Relaxed crystal structures

LiGe3SbTe5 (R3m), relaxed in r2SCAN:
{"group": "R3m", "cell": {"a": 4.244, "c": 54.011}, "sites": [["Li", "3a", 0, 0, 0], ["Ge", "3a", 0, 0, 0.1973], ["Ge", "3a", 0, 0, 0.3981], ["Ge", "3a", 0, 0, 0.7974], ["Sb", "3a", 0, 0, 0.6024], ["Te", "3a", 0, 0, 0.1039], ["Te", "3a", 0, 0, 0.3044], ["Te", "3a", 0, 0, 0.5035], ["Te", "3a", 0, 0, 0.7044], ["Te", "3a", 0, 0, 0.9026]]}

NaPr3Ge4O13 (P-1), relaxed in r2SCAN:
{"group": "P-1", "cell": {"a": 6.884, "b": 7.122, "c": 11.959, "alpha": 102.26, "beta": 98.69, "gamma": 91.27}, "sites": [["Na", "2i", 0.1243, 0.3089, 0.3489], ["Pr", "2i", 0.0495, 0.8254, 0.3539], ["Pr", "2i", 0.2784, 0.5881, 0.8649], ["Pr", "2i", 0.4465, 0.9609, 0.1666], ["Ge", "2i", 0.1158, 0.1022, 0.8997], ["Ge", "2i", 0.2251, 0.4376, 0.1226], ["Ge", "2i", 0.3091, 0.6558, 0.5951], ["Ge", "2i", 0.4059, 0.2231, 0.5656], ["O", "2i", 0.0506, 0.2912, 0.0097], ["O", "2i", 0.0644, 0.5133, 0.2201], ["O", "2i", 0.1019, 0.9898, 0.1929], ["O", "2i", 0.1499, 0.6139, 0.4678], ["O", "2i", 0.1892, 0.0809, 0.5179], ["O", "2i", 0.2464, 0.2262, 0.8178], ["O", "2i", 0.2453, 0.808, 0.7158], ["O", "2i", 0.2868, 0.9518, 0.9553], ["O", "2i", 0.322, 0.4375, 0.6491], ["O", "2i", 0.3563, 0.609, 0.0726], ["O", "2i", 0.4081, 0.8537, 0.3446], ["O", "2i", 0.408, 0.2938, 0.1676], ["O", "2i", 0.4543, 0.2829, 0.4345]]}

MgGeTeO6 (P-31c), relaxed in r2SCAN:
{"group": "P-31c", "cell": {"a": 4.969, "c": 9.096}, "sites": [["Mg", "2b", 0, 0, 0], ["Ge", "2c", "1/3", "2/3", 0.25], ["Te", "2d", "2/3", "1/3", 0.25], ["O", "12i", 0.0045, 0.359, 0.1354]]}

NaGeSbTe3 (P3m1), relaxed in r2SCAN:
{"group": "P3m1", "cell": {"a": 4.324, "c": 11.211}, "sites": [["Na", "1a", 0, 0, 0], ["Ge", "1b", "1/3", "2/3", 0.3192], ["Sb", "1c", "2/3", "1/3", 0.6551], ["Te", "1a", 0, 0, 0.4954], ["Te", "1b", "1/3", "2/3", 0.8171], ["Te", "1c", "2/3", "1/3", 0.1877]]}

LiGe3SbTe5 (Cm), relaxed in r2SCAN:
{"group": "Cm", "cell": {"a": 14.685, "b": 4.24, "c": 10.45, "beta": 119.88}, "sites": [["Li", "2a", 0, 0, 0.015], ["Sb", "2a", 0.1894, 0, 0.8108], ["Ge", "2a", 0.4007, 0, 0.6005], ["Ge", "2a", 0.6139, 0, 0.4145], ["Ge", "2a", 0.7942, 0, 0.2035], ["Te", "2a", -0.0273, 0, 0.4927], ["Te", "2a", 0.1798, 0, 0.304], ["Te", "2a", 0.3761, 0, 0.1038], ["Te", "2a", 0.5757, 0, 0.8976], ["Te", "2a", 0.7845, 0, 0.7036]]}

MgGeTeO6 (P42nm), relaxed in r2SCAN:
{"group": "P4_2nm", "cell": {"a": 4.554, "c": 8.925}, "sites": [["Mg", "2a", 0, 0, 0], ["Ge", "2a", 0, 0, 0.3303], ["Te", "2a", 0, 0, 0.6664], ["O", "4c", 0.3137, 0.3137, -0.0035], ["O", "4c", 0.2972, 0.2972, 0.3243], ["O", "4c", 0.3008, 0.3008, 0.6745]]}
